Relaxed crystal structures

Pd2Ga (Pnma), relaxed in r2SCAN:
{"group": "Pnma", "cell": {"a": 5.545, "b": 4.046, "c": 7.811}, "sites": [["Pd", "4c", 0.0412, 0.25, 0.2064], ["Pd", "4c", 0.1633, 0.25, 0.566], ["Ga", "4c", 0.7069, 0.25, 0.6089]]}

Pd5Ga3 (Pbam), relaxed in r2SCAN:
{"group": "Pbam", "cell": {"a": 5.462, "b": 10.586, "c": 4.029}, "sites": [["Ga", "2a", 0, 0, 0], ["Ga", "4h", 0.3485, 0.1459, 0.5], ["Pd", "2c", 0, 0.5, 0], ["Pd", "4g", 0.0985, 0.2312, 0], ["Pd", "4h", 0.3121, 0.3954, 0.5]]}

Pd7Ga3 (C2/m), relaxed in r2SCAN:
{"group": "C2/m", "cell": {"a": 14.189, "b": 3.977, "c": 5.48, "beta": 108.71}, "sites": [["Ga", "2a", 0, 0, 0], ["Ga", "4i", 0.6184, 0, 0.7537], ["Pd", "2c", 0, 0, 0.5], ["Pd", "4i", 0.583, 0, 0.2546], ["Pd", "4i", 0.1861, 0, 0.0681], ["Pd", "4i", 0.2024, 0, 0.5873]]}

Pd7Ga3 (C2/m), relaxed in r2SCAN:
{"group": "C2/m", "cell": {"a": 13.595, "b": 4.078, "c": 5.472, "beta": 105.09}, "sites": [["Ga", "2a", 0, 0, 0], ["Ga", "4i", 0.1911, 0, 0.6643], ["Pd", "2c", 0, 0, 0.5], ["Pd", "4i", 0.5817, 0, 0.8571], ["Pd", "4i", 0.6264, 0, 0.3877], ["Pd", "4i", 0.206, 0, 0.1385]]}

YPd2Ga (Pnma), relaxed in r2SCAN:
{"group": "Pnma", "cell": {"a": 7.374, "b": 7.096, "c": 5.566}, "sites": [["Y", "4c", 0.0302, 0.25, 0.6434], ["Pd", "8d", 0.1812, 0.0522, 0.0906], ["Ga", "4c", 0.3827, 0.25, 0.3583]]}

Pd3Ga (I4/mmm), relaxed in r2SCAN:
{"group": "I4/mmm", "cell": {"a": 4.04, "c": 7.184}, "sites": [["Ga", "2a", 0, 0, 0], ["Pd", "2b", 0, 0, 0.5], ["Pd", "4d", 0, 0.5, 0.25]]}

Pd3Ga (I4/mcm), relaxed in r2SCAN:
{"group": "I4/mcm", "cell": {"a": 5.368, "c": 8.185}, "sites": [["Pd", "4a", 0, 0, 0.25], ["Pd", "8h", 0.1937, 0.6937, 0], ["Ga", "4b", 0, 0.5, 0.25]]}

Pd2Ga3 (P-3m1), relaxed in r2SCAN:
{"group": "P-3m1", "cell": {"a": 4.254, "c": 5.174}, "sites": [["Ga", "1a", 0, 0, 0], ["Ga", "2d", "1/3", "2/3", 0.6387], ["Pd", "2d", "1/3", "2/3", 0.1513]]}

Pd5Ga3 (Cmmm), relaxed in r2SCAN:
{"group": "Cmmm", "cell": {"a": 8.121, "b": 7.265, "c": 3.951}, "sites": [["Ga", "2a", 0, 0, 0], ["Ga", "4h", 0.2882, 0, 0.5], ["Pd", "2b", 0.5, 0, 0], ["Pd", "4e", 0.25, 0.25, 0], ["Pd", "4j", 0, 0.21, 0.5]]}

Pd5Ga3 (Cmmm), relaxed in PBE:
{"group": "Cmmm", "cell": {"a": 8.21, "b": 7.342, "c": 3.991}, "sites": [["Ga", "2a", 0, 0, 0], ["Ga", "4h", 0.289, 0, 0.5], ["Pd", "2b", 0.5, 0, 0], ["Pd", "4e", 0.25, 0.25, 0], ["Pd", "4j", 0, 0.2103, 0.5]]}
